Relaxed structures from a DFT study of iPrOH adsorbed on bare TiN(100)

They can include metastable forms and reference structures, such as a clean host or a free molecule. Learned potentials proposed many of the starting structures, and made any amorphous part.

A slab (C3H8N52OTi52), relaxed in r2SCAN+rVV10 with the first 52 atoms held:
116
Lattice="10.77 0 0 0 10.77 0 0 0 27" pbc="T T F"
N 0 0 5
Ti 2.071 0.414 5
N 4.142 0.828 5
Ti 6.213 1.243 5
N 8.285 1.657 5
Ti 10.356 2.071 5
N 1.657 2.485 5
Ti 3.728 2.9 5
N 5.799 3.314 5
Ti 7.87 3.728 5
N 9.941 4.142 5
Ti 1.243 4.557 5
N 3.314 4.971 5
Ti 5.385 5.385 5
N 7.456 5.799 5
Ti 9.527 6.213 5
N 0.828 6.628 5
Ti 2.9 7.042 5
N 4.971 7.456 5
Ti 7.042 7.87 5
N 9.113 8.285 5
Ti 0.414 8.699 5
N 2.485 9.113 5
Ti 4.557 9.527 5
N 6.628 9.941 5
Ti 8.699 10.356 5
Ti 0 0 7.112
N 2.071 0.414 7.112
Ti 4.142 0.828 7.112
N 6.213 1.243 7.112
Ti 8.285 1.657 7.112
N 10.356 2.071 7.112
Ti 1.657 2.485 7.112
N 3.728 2.9 7.112
Ti 5.799 3.314 7.112
N 7.87 3.728 7.112
Ti 9.941 4.142 7.112
N 1.243 4.557 7.112
Ti 3.314 4.971 7.112
N 5.385 5.385 7.112
Ti 7.456 5.799 7.112
N 9.527 6.213 7.112
Ti 0.828 6.628 7.112
N 2.9 7.042 7.112
Ti 4.971 7.456 7.112
N 7.042 7.87 7.112
Ti 9.113 8.285 7.112
N 0.414 8.699 7.112
Ti 2.485 9.113 7.112
N 4.557 9.527 7.112
Ti 6.628 9.941 7.112
N 8.699 10.356 7.112
N 0 0 9.244
Ti 2.058 0.412 9.224
N 4.14 0.828 9.239
Ti 6.216 1.244 9.218
N 8.285 1.657 9.237
Ti 10.358 2.056 9.231
N 1.657 2.485 9.24
Ti 3.729 2.899 9.22
N 5.8 3.313 9.238
Ti 7.87 3.729 9.22
N 9.943 4.139 9.238
Ti 1.243 4.555 9.218
N 3.313 4.97 9.238
Ti 5.385 5.384 9.22
N 7.457 5.799 9.238
Ti 9.528 6.215 9.219
N 0.828 6.631 9.242
Ti 2.899 7.041 9.221
N 4.971 7.456 9.238
Ti 7.042 7.87 9.221
N 9.114 8.286 9.238
Ti 0.413 8.712 9.235
N 2.484 9.113 9.238
Ti 4.553 9.527 9.218
N 6.63 9.942 9.238
Ti 8.712 10.359 9.227
Ti 4.144 0.829 11.227
Ti 8.277 1.66 11.226
Ti 1.662 2.488 11.23
Ti 5.798 3.313 11.229
Ti 9.943 4.141 11.226
Ti 3.314 4.971 11.229
Ti 7.457 5.796 11.228
Ti 0.83 6.617 11.23
Ti 4.974 7.455 11.228
Ti 9.104 8.277 11.223
Ti 2.496 9.113 11.226
Ti 6.622 9.941 11.225
Ti 10.767 0.024 11.305
N 2.083 0.418 11.364
N 6.213 1.243 11.385
N 10.354 2.081 11.383
N 3.73 2.9 11.383
N 7.869 3.729 11.384
N 1.244 4.557 11.386
N 5.385 5.384 11.384
N 9.526 6.212 11.384
N 2.902 7.04 11.383
N 7.042 7.869 11.386
N 0.418 8.685 11.4
N 4.556 9.526 11.383
N 8.688 10.354 11.37
H 0.242 9.542 13.417
O 0.081 10.492 13.559
H 9.575 1.95 13.925
H 8.828 10.345 13.95
C 9.742 10.646 14.48
C 9.667 1.344 14.829
H 10.573 1.656 15.353
H 10.028 8.704 15.387
H 8.806 1.535 15.471
C 9.963 9.755 15.683
H 0.117 10.03 16.196
H 9.133 9.851 16.384

A slab (C3H8N52OTi52), relaxed in r2SCAN+rVV10 with the first 52 atoms held:
116
Lattice="10.77 0 0 0 10.77 0 0 0 27" pbc="T T F"
N 0 0 5
Ti 2.071 0.414 5
N 4.142 0.828 5
Ti 6.213 1.243 5
N 8.285 1.657 5
Ti 10.356 2.071 5
N 1.657 2.485 5
Ti 3.728 2.9 5
N 5.799 3.314 5
Ti 7.87 3.728 5
N 9.941 4.142 5
Ti 1.243 4.557 5
N 3.314 4.971 5
Ti 5.385 5.385 5
N 7.456 5.799 5
Ti 9.527 6.213 5
N 0.828 6.628 5
Ti 2.9 7.042 5
N 4.971 7.456 5
Ti 7.042 7.87 5
N 9.113 8.285 5
Ti 0.414 8.699 5
N 2.485 9.113 5
Ti 4.557 9.527 5
N 6.628 9.941 5
Ti 8.699 10.356 5
Ti 0 0 7.112
N 2.071 0.414 7.112
Ti 4.142 0.828 7.112
N 6.213 1.243 7.112
Ti 8.285 1.657 7.112
N 10.356 2.071 7.112
Ti 1.657 2.485 7.112
N 3.728 2.9 7.112
Ti 5.799 3.314 7.112
N 7.87 3.728 7.112
Ti 9.941 4.142 7.112
N 1.243 4.557 7.112
Ti 3.314 4.971 7.112
N 5.385 5.385 7.112
Ti 7.456 5.799 7.112
N 9.527 6.213 7.112
Ti 0.828 6.628 7.112
N 2.9 7.042 7.112
Ti 4.971 7.456 7.112
N 7.042 7.87 7.112
Ti 9.113 8.285 7.112
N 0.414 8.699 7.112
Ti 2.485 9.113 7.112
N 4.557 9.527 7.112
Ti 6.628 9.941 7.112
N 8.699 10.356 7.112
N 0 0.002 9.239
Ti 2.072 0.413 9.22
N 4.143 0.829 9.237
Ti 6.213 1.242 9.22
N 8.285 1.658 9.237
Ti 10.353 2.084 9.226
N 1.656 2.485 9.238
Ti 3.727 2.9 9.218
N 5.802 3.315 9.239
Ti 7.885 3.731 9.232
N 9.941 4.143 9.243
Ti 1.229 4.555 9.234
N 3.311 4.97 9.243
Ti 5.387 5.385 9.218
N 7.457 5.799 9.239
Ti 9.529 6.2 9.223
N 0.828 6.626 9.239
Ti 2.901 7.041 9.221
N 4.971 7.455 9.238
Ti 7.042 7.872 9.22
N 9.114 8.282 9.239
Ti 0.414 8.695 9.219
N 2.485 9.112 9.238
Ti 4.558 9.527 9.22
N 6.628 9.942 9.238
Ti 8.698 10.358 9.218
Ti 4.146 0.828 11.228
Ti 8.282 1.65 11.225
Ti 1.664 2.475 11.222
Ti 5.8 3.314 11.227
Ti 3.323 4.971 11.231
Ti 7.453 5.804 11.229
Ti 0.829 6.636 11.227
Ti 4.97 7.456 11.229
Ti 9.113 8.286 11.226
Ti 2.486 9.115 11.228
Ti 6.628 9.94 11.229
Ti 0.001 10.763 11.225
Ti 9.919 4.146 11.303
N 2.073 0.413 11.385
N 6.213 1.241 11.384
N 10.359 2.059 11.37
N 3.73 2.897 11.384
N 7.862 3.725 11.386
N 1.255 4.558 11.399
N 5.384 5.386 11.386
N 9.523 6.226 11.362
N 2.901 7.043 11.383
N 7.041 7.872 11.383
N 0.415 8.698 11.384
N 4.557 9.527 11.384
N 8.698 10.356 11.386
H 0.388 4.231 13.467
O 10.191 4.205 13.551
H 9.817 2.205 13.893
H 7.74 3.565 14.06
C 9.806 3.145 14.463
C 8.401 3.456 14.923
H 1.04 2.848 15.216
H 8.386 4.386 15.495
H 8.023 2.649 15.553
C 0.037 3.065 15.594
H 0.067 4.007 16.146
H 10.534 2.267 16.286

A slab (C3H8N52OTi52), relaxed in r2SCAN+rVV10 with the first 52 atoms held:
116
Lattice="10.77 0 0 0 10.77 0 0 0 27" pbc="T T F"
N 0 0 5
Ti 2.071 0.414 5
N 4.142 0.828 5
Ti 6.213 1.243 5
N 8.285 1.657 5
Ti 10.356 2.071 5
N 1.657 2.485 5
Ti 3.728 2.9 5
N 5.799 3.314 5
Ti 7.87 3.728 5
N 9.941 4.142 5
Ti 1.243 4.557 5
N 3.314 4.971 5
Ti 5.385 5.385 5
N 7.456 5.799 5
Ti 9.527 6.213 5
N 0.828 6.628 5
Ti 2.9 7.042 5
N 4.971 7.456 5
Ti 7.042 7.87 5
N 9.113 8.285 5
Ti 0.414 8.699 5
N 2.485 9.113 5
Ti 4.557 9.527 5
N 6.628 9.941 5
Ti 8.699 10.356 5
Ti 0 0 7.112
N 2.071 0.414 7.112
Ti 4.142 0.828 7.112
N 6.213 1.243 7.112
Ti 8.285 1.657 7.112
N 10.356 2.071 7.112
Ti 1.657 2.485 7.112
N 3.728 2.9 7.112
Ti 5.799 3.314 7.112
N 7.87 3.728 7.112
Ti 9.941 4.142 7.112
N 1.243 4.557 7.112
Ti 3.314 4.971 7.112
N 5.385 5.385 7.112
Ti 7.456 5.799 7.112
N 9.527 6.213 7.112
Ti 0.828 6.628 7.112
N 2.9 7.042 7.112
Ti 4.971 7.456 7.112
N 7.042 7.87 7.112
Ti 9.113 8.285 7.112
N 0.414 8.699 7.112
Ti 2.485 9.113 7.112
N 4.557 9.527 7.112
Ti 6.628 9.941 7.112
N 8.699 10.356 7.112
N 0 0 9.236
Ti 2.071 0.414 9.222
N 4.143 0.828 9.238
Ti 6.213 1.242 9.22
N 8.285 1.654 9.239
Ti 10.356 2.069 9.22
N 1.656 2.485 9.239
Ti 3.728 2.898 9.22
N 5.8 3.313 9.237
Ti 7.87 3.729 9.219
N 9.94 4.145 9.242
Ti 1.241 4.555 9.222
N 3.313 4.971 9.238
Ti 5.384 5.385 9.22
N 7.456 5.801 9.238
Ti 9.525 6.226 9.235
N 0.827 6.627 9.236
Ti 2.895 7.042 9.22
N 4.973 7.457 9.239
Ti 7.056 7.873 9.226
N 9.113 8.285 9.245
Ti 0.401 8.698 9.227
N 2.484 9.113 9.236
Ti 4.56 9.528 9.217
N 6.63 9.941 9.24
Ti 8.702 10.341 9.231
Ti 0.001 0.007 11.228
Ti 4.143 0.828 11.229
Ti 8.282 1.654 11.227
Ti 1.658 2.487 11.23
Ti 5.799 3.311 11.228
Ti 9.94 4.131 11.23
Ti 3.316 4.971 11.228
Ti 7.445 5.797 11.224
Ti 0.836 6.623 11.225
Ti 4.967 7.456 11.227
Ti 2.491 9.115 11.22
Ti 6.625 9.938 11.23
Ti 9.121 8.309 11.305
N 2.074 0.415 11.386
N 6.212 1.243 11.383
N 10.356 2.072 11.388
N 3.728 2.899 11.384
N 7.868 3.726 11.383
N 1.244 4.554 11.386
N 5.384 5.384 11.384
N 9.527 6.2 11.399
N 2.899 7.042 11.387
N 7.031 7.867 11.366
N 0.428 8.702 11.359
N 4.557 9.528 11.383
N 8.696 10.364 11.383
H 9.192 7.039 13.456
O 9.127 8.001 13.569
H 0.21 10.057 13.739
H 1.079 7.752 13.823
H 9.342 10.432 14.336
C 10.258 9.879 14.544
C 0.469 7.559 14.711
C 9.976 8.398 14.673
H 0.238 6.491 14.758
H 10.697 10.256 15.469
H 1.065 7.808 15.591
H 9.395 8.224 15.587

A slab (C3H8N52OTi52), relaxed in r2SCAN+rVV10 with the first 52 atoms held:
116
Lattice="10.77 0 0 0 10.77 0 0 0 27" pbc="T T F"
N 0 0 5
Ti 2.071 0.414 5
N 4.142 0.828 5
Ti 6.213 1.243 5
N 8.285 1.657 5
Ti 10.356 2.071 5
N 1.657 2.485 5
Ti 3.728 2.9 5
N 5.799 3.314 5
Ti 7.87 3.728 5
N 9.941 4.142 5
Ti 1.243 4.557 5
N 3.314 4.971 5
Ti 5.385 5.385 5
N 7.456 5.799 5
Ti 9.527 6.213 5
N 0.828 6.628 5
Ti 2.9 7.042 5
N 4.971 7.456 5
Ti 7.042 7.87 5
N 9.113 8.285 5
Ti 0.414 8.699 5
N 2.485 9.113 5
Ti 4.557 9.527 5
N 6.628 9.941 5
Ti 8.699 10.356 5
Ti 0 0 7.112
N 2.071 0.414 7.112
Ti 4.142 0.828 7.112
N 6.213 1.243 7.112
Ti 8.285 1.657 7.112
N 10.356 2.071 7.112
Ti 1.657 2.485 7.112
N 3.728 2.9 7.112
Ti 5.799 3.314 7.112
N 7.87 3.728 7.112
Ti 9.941 4.142 7.112
N 1.243 4.557 7.112
Ti 3.314 4.971 7.112
N 5.385 5.385 7.112
Ti 7.456 5.799 7.112
N 9.527 6.213 7.112
Ti 0.828 6.628 7.112
N 2.9 7.042 7.112
Ti 4.971 7.456 7.112
N 7.042 7.87 7.112
Ti 9.113 8.285 7.112
N 0.414 8.699 7.112
Ti 2.485 9.113 7.112
N 4.557 9.527 7.112
Ti 6.628 9.941 7.112
N 8.699 10.356 7.112
N 0 0 9.242
Ti 2.059 0.412 9.223
N 4.14 0.828 9.238
Ti 6.216 1.243 9.218
N 8.286 1.657 9.237
Ti 10.359 2.056 9.232
N 1.657 2.485 9.239
Ti 3.729 2.9 9.22
N 5.8 3.313 9.238
Ti 7.87 3.728 9.22
N 9.942 4.139 9.239
Ti 1.243 4.555 9.218
N 3.313 4.971 9.238
Ti 5.385 5.384 9.22
N 7.457 5.799 9.238
Ti 9.528 6.215 9.218
N 0.827 6.631 9.243
Ti 2.898 7.041 9.221
N 4.97 7.456 9.238
Ti 7.041 7.87 9.22
N 9.113 8.286 9.238
Ti 0.412 8.713 9.235
N 2.484 9.113 9.239
Ti 4.553 9.527 9.219
N 6.63 9.942 9.239
Ti 8.712 10.359 9.226
Ti 4.144 0.829 11.226
Ti 8.278 1.658 11.225
Ti 1.663 2.489 11.229
Ti 5.798 3.313 11.229
Ti 9.941 4.142 11.227
Ti 3.314 4.972 11.229
Ti 7.456 5.796 11.228
Ti 0.828 6.619 11.231
Ti 4.973 7.456 11.228
Ti 9.103 8.278 11.222
Ti 2.493 9.113 11.228
Ti 6.622 9.941 11.226
Ti 0.007 0.021 11.302
N 2.085 0.419 11.361
N 6.214 1.243 11.386
N 10.353 2.079 11.386
N 3.73 2.9 11.383
N 7.869 3.729 11.384
N 1.244 4.558 11.387
N 5.385 5.384 11.384
N 9.525 6.212 11.384
N 2.901 7.04 11.383
N 7.041 7.869 11.385
N 0.416 8.688 11.399
N 4.556 9.527 11.384
N 8.688 10.352 11.371
H 0.022 9.578 13.505
O 0.06 10.546 13.549
H 8.879 0.364 13.872
H 10.453 2.279 14.066
C 9.808 0.271 14.451
C 10.265 1.632 14.924
H 9.278 9.079 15.187
H 0.415 1.543 15.507
H 9.496 2.093 15.546
C 9.603 10.049 15.575
H 10.529 9.91 16.138
H 8.832 10.406 16.259

A slab (C3H8N52OTi52), relaxed in r2SCAN+rVV10 with the first 52 atoms held:
116
Lattice="10.77 0 0 0 10.77 0 0 0 27" pbc="T T F"
N 0 0 5
Ti 2.071 0.414 5
N 4.142 0.828 5
Ti 6.213 1.243 5
N 8.285 1.657 5
Ti 10.356 2.071 5
N 1.657 2.485 5
Ti 3.728 2.9 5
N 5.799 3.314 5
Ti 7.87 3.728 5
N 9.941 4.142 5
Ti 1.243 4.557 5
N 3.314 4.971 5
Ti 5.385 5.385 5
N 7.456 5.799 5
Ti 9.527 6.213 5
N 0.828 6.628 5
Ti 2.9 7.042 5
N 4.971 7.456 5
Ti 7.042 7.87 5
N 9.113 8.285 5
Ti 0.414 8.699 5
N 2.485 9.113 5
Ti 4.557 9.527 5
N 6.628 9.941 5
Ti 8.699 10.356 5
Ti 0 0 7.112
N 2.071 0.414 7.112
Ti 4.142 0.828 7.112
N 6.213 1.243 7.112
Ti 8.285 1.657 7.112
N 10.356 2.071 7.112
Ti 1.657 2.485 7.112
N 3.728 2.9 7.112
Ti 5.799 3.314 7.112
N 7.87 3.728 7.112
Ti 9.941 4.142 7.112
N 1.243 4.557 7.112
Ti 3.314 4.971 7.112
N 5.385 5.385 7.112
Ti 7.456 5.799 7.112
N 9.527 6.213 7.112
Ti 0.828 6.628 7.112
N 2.9 7.042 7.112
Ti 4.971 7.456 7.112
N 7.042 7.87 7.112
Ti 9.113 8.285 7.112
N 0.414 8.699 7.112
Ti 2.485 9.113 7.112
N 4.557 9.527 7.112
Ti 6.628 9.941 7.112
N 8.699 10.356 7.112
Ti 2.072 0.412 9.222
N 4.143 0.828 9.239
Ti 6.214 1.243 9.222
N 8.285 1.655 9.236
Ti 10.356 2.067 9.22
N 1.657 2.484 9.238
Ti 3.729 2.9 9.22
N 5.8 3.314 9.238
Ti 7.869 3.731 9.217
N 9.941 4.144 9.239
Ti 1.243 4.556 9.22
N 3.314 4.971 9.237
Ti 5.385 5.385 9.22
N 7.457 5.801 9.24
Ti 9.525 6.228 9.225
N 0.827 6.628 9.238
Ti 2.898 7.042 9.219
N 4.974 7.457 9.239
Ti 7.056 7.874 9.231
N 9.113 8.285 9.245
Ti 0.401 8.696 9.235
N 2.483 9.111 9.243
Ti 4.559 9.527 9.22
N 6.628 9.941 9.236
Ti 8.7 10.343 9.227
N 0 10.768 9.236
Ti 0.005 0.008 11.224
Ti 4.141 0.829 11.23
Ti 8.283 1.663 11.22
Ti 1.657 2.488 11.228
Ti 5.8 3.314 11.229
Ti 9.942 4.139 11.227
Ti 3.316 4.971 11.228
Ti 7.46 5.796 11.23
Ti 0.831 6.616 11.224
Ti 4.974 7.454 11.227
Ti 2.497 9.112 11.23
Ti 6.621 9.942 11.228
Ti 9.089 8.292 11.304
N 2.073 0.415 11.386
N 6.213 1.246 11.386
N 10.356 2.071 11.387
N 3.729 2.9 11.384
N 7.87 3.729 11.383
N 1.244 4.555 11.383
N 5.384 5.383 11.383
N 9.53 6.202 11.365
N 2.902 7.039 11.383
N 7.033 7.868 11.383
N 0.428 8.699 11.399
N 4.555 9.527 11.388
N 8.696 10.37 11.359
H 10.357 8.374 13.458
O 9.395 8.3 13.568
H 7.339 10.16 13.734
H 9.647 0.245 13.838
H 6.955 8.514 14.3
C 7.506 9.426 14.53
C 8.985 9.141 14.673
C 9.825 10.403 14.728
H 0.122 10.169 14.79
H 7.117 9.851 15.457
H 9.563 0.226 15.606
H 9.148 8.553 15.584

A slab (C3H8N52OTi52), relaxed in rev-vdW-DF2 with the first 52 atoms held:
116
Lattice="10.7851 0 0 0 10.7851 0 0 0 27.0378" pbc="T T F"
N 0 0 5.007
Ti 2.074 0.415 5.007
N 4.148 0.829 5.007
Ti 6.222 1.245 5.007
N 8.297 1.659 5.007
Ti 10.37 2.074 5.007
N 1.659 2.489 5.007
Ti 3.733 2.904 5.007
N 5.807 3.319 5.007
Ti 7.881 3.733 5.007
N 9.955 4.148 5.007
Ti 1.245 4.563 5.007
N 3.319 4.978 5.007
Ti 5.393 5.393 5.007
N 7.466 5.807 5.007
Ti 9.54 6.222 5.007
N 0.829 6.637 5.007
Ti 2.904 7.052 5.007
N 4.978 7.466 5.007
Ti 7.052 7.881 5.007
N 9.126 8.297 5.007
Ti 0.415 8.711 5.007
N 2.489 9.126 5.007
Ti 4.563 9.54 5.007
N 6.637 9.955 5.007
Ti 8.711 10.37 5.007
Ti 0 0 7.122
N 2.074 0.415 7.122
Ti 4.148 0.829 7.122
N 6.222 1.245 7.122
Ti 8.297 1.659 7.122
N 10.37 2.074 7.122
Ti 1.659 2.489 7.122
N 3.733 2.904 7.122
Ti 5.807 3.319 7.122
N 7.881 3.733 7.122
Ti 9.955 4.148 7.122
N 1.245 4.563 7.122
Ti 3.319 4.978 7.122
N 5.393 5.393 7.122
Ti 7.466 5.807 7.122
N 9.54 6.222 7.122
Ti 0.829 6.637 7.122
N 2.904 7.052 7.122
Ti 4.978 7.466 7.122
N 7.052 7.881 7.122
Ti 9.126 8.297 7.122
N 0.415 8.711 7.122
Ti 2.489 9.126 7.122
N 4.563 9.54 7.122
Ti 6.637 9.955 7.122
N 8.711 10.37 7.122
Ti 2.061 0.413 9.233
Ti 6.224 1.245 9.227
Ti 10.373 2.059 9.241
Ti 3.735 2.904 9.229
Ti 7.881 3.734 9.229
Ti 1.245 4.562 9.227
Ti 5.392 5.392 9.229
Ti 9.541 6.223 9.228
Ti 2.903 7.051 9.23
Ti 7.051 7.881 9.229
Ti 0.413 8.725 9.244
Ti 4.56 9.54 9.228
Ti 8.724 10.373 9.236
N 0 0 9.254
N 4.146 0.829 9.252
N 8.297 1.659 9.25
N 1.66 2.489 9.252
N 5.808 3.318 9.251
N 9.956 4.145 9.252
N 3.318 4.978 9.252
N 7.467 5.807 9.251
N 0.829 6.64 9.256
N 4.977 7.467 9.251
N 9.126 8.297 9.251
N 2.488 9.126 9.252
N 6.639 9.956 9.252
Ti 4.149 0.83 11.241
Ti 8.289 1.662 11.239
Ti 1.665 2.493 11.243
Ti 5.806 3.318 11.244
Ti 9.955 4.148 11.241
Ti 3.319 4.979 11.244
Ti 7.467 5.804 11.243
Ti 0.83 6.628 11.246
Ti 4.98 7.466 11.243
Ti 9.116 8.289 11.237
Ti 2.498 9.125 11.242
Ti 6.631 9.955 11.241
Ti 0.004 0.021 11.315
N 2.087 0.42 11.375
N 6.222 1.245 11.399
N 10.368 2.083 11.401
N 3.735 2.905 11.396
N 7.88 3.734 11.398
N 1.245 4.564 11.4
N 5.392 5.392 11.398
N 9.539 6.221 11.398
N 2.905 7.05 11.397
N 7.051 7.88 11.399
N 0.417 8.699 11.413
N 4.563 9.54 11.398
N 8.7 10.368 11.388
H 0.083 9.549 13.496
O 0.083 10.527 13.579
H 8.872 0.179 13.952
H 10.3 2.227 14.092
C 9.828 0.163 14.511
C 10.189 1.565 14.962
H 9.478 8.944 15.277
H 0.351 1.556 15.522
H 9.398 1.969 15.611
C 9.732 9.95 15.651
H 10.685 9.893 16.199
H 8.943 10.251 16.355

A slab (C3H8N52OTi52), relaxed in vdW-DF2 with the first 52 atoms held:
116
Lattice="11.0371 0 0 0 11.0371 0 0 0 27.6696" pbc="T T F"
N 0 0 5.124
Ti 2.122 0.424 5.124
N 4.245 0.849 5.124
Ti 6.367 1.274 5.124
N 8.491 1.698 5.124
Ti 10.613 2.122 5.124
N 1.698 2.547 5.124
Ti 3.821 2.972 5.124
N 5.943 3.396 5.124
Ti 8.065 3.821 5.124
N 10.188 4.245 5.124
Ti 1.274 4.67 5.124
N 3.396 5.094 5.124
Ti 5.519 5.519 5.124
N 7.641 5.943 5.124
Ti 9.763 6.367 5.124
N 0.849 6.792 5.124
Ti 2.972 7.217 5.124
N 5.094 7.641 5.124
Ti 7.217 8.065 5.124
N 9.339 8.491 5.124
Ti 0.424 8.915 5.124
N 2.547 9.339 5.124
Ti 4.67 9.763 5.124
N 6.792 10.188 5.124
Ti 8.915 10.613 5.124
Ti 0 0 7.288
N 2.122 0.424 7.288
Ti 4.245 0.849 7.288
N 6.367 1.274 7.288
Ti 8.491 1.698 7.288
N 10.613 2.122 7.288
Ti 1.698 2.547 7.288
N 3.821 2.972 7.288
Ti 5.943 3.396 7.288
N 8.065 3.821 7.288
Ti 10.188 4.245 7.288
N 1.274 4.67 7.288
Ti 3.396 5.094 7.288
N 5.519 5.519 7.288
Ti 7.641 5.943 7.288
N 9.763 6.367 7.288
Ti 0.849 6.792 7.288
N 2.972 7.217 7.288
Ti 5.094 7.641 7.288
N 7.217 8.065 7.288
Ti 9.339 8.491 7.288
N 0.424 8.915 7.288
Ti 2.547 9.339 7.288
N 4.67 9.763 7.288
Ti 6.792 10.188 7.288
N 8.915 10.613 7.288
Ti 6.37 1.274 9.443
Ti 3.822 2.972 9.447
Ti 8.065 3.822 9.447
Ti 1.273 4.667 9.444
Ti 5.518 5.517 9.447
Ti 9.764 6.369 9.445
Ti 2.97 7.215 9.448
Ti 7.215 8.065 9.447
Ti 4.665 9.763 9.444
N 0 0 9.482
Ti 2.105 0.421 9.455
N 4.242 0.848 9.48
N 8.491 1.698 9.477
Ti 10.616 2.102 9.463
N 1.698 2.546 9.48
N 5.943 3.395 9.478
N 10.189 4.242 9.48
N 3.395 5.094 9.479
N 7.642 5.943 9.478
N 0.848 6.795 9.484
N 5.094 7.641 9.478
N 9.339 8.491 9.478
Ti 0.422 8.933 9.465
N 2.546 9.339 9.479
N 6.794 10.188 9.48
Ti 8.933 10.616 9.459
Ti 4.246 0.848 11.511
Ti 8.478 1.702 11.507
Ti 1.706 2.553 11.514
Ti 5.939 3.395 11.514
Ti 10.189 4.243 11.512
Ti 3.396 5.097 11.514
Ti 7.642 5.938 11.514
Ti 0.849 6.783 11.517
Ti 5.098 7.64 11.514
Ti 9.328 8.48 11.508
Ti 2.559 9.335 11.511
Ti 6.786 10.188 11.511
Ti 0.003 0.023 11.598
N 2.136 0.429 11.633
N 8.901 10.61 11.645
N 6.367 1.274 11.654
N 10.61 2.131 11.661
N 3.822 2.973 11.652
N 8.063 3.821 11.653
N 1.275 4.671 11.655
N 5.518 5.518 11.652
N 9.761 6.365 11.653
N 2.974 7.215 11.652
N 7.216 8.064 11.654
N 0.427 8.899 11.667
N 4.67 9.762 11.653
H 0.146 9.796 13.876
O 0.084 10.77 13.92
H 9.109 0.086 14.344
H 10.437 2.205 14.467
C 10.059 0.116 14.889
C 10.368 1.544 15.332
H 9.816 9.135 15.668
H 0.279 1.579 15.876
H 9.573 1.91 15.987
C 10.027 10.144 16.038
H 10.981 10.131 16.569
H 9.238 10.409 16.745
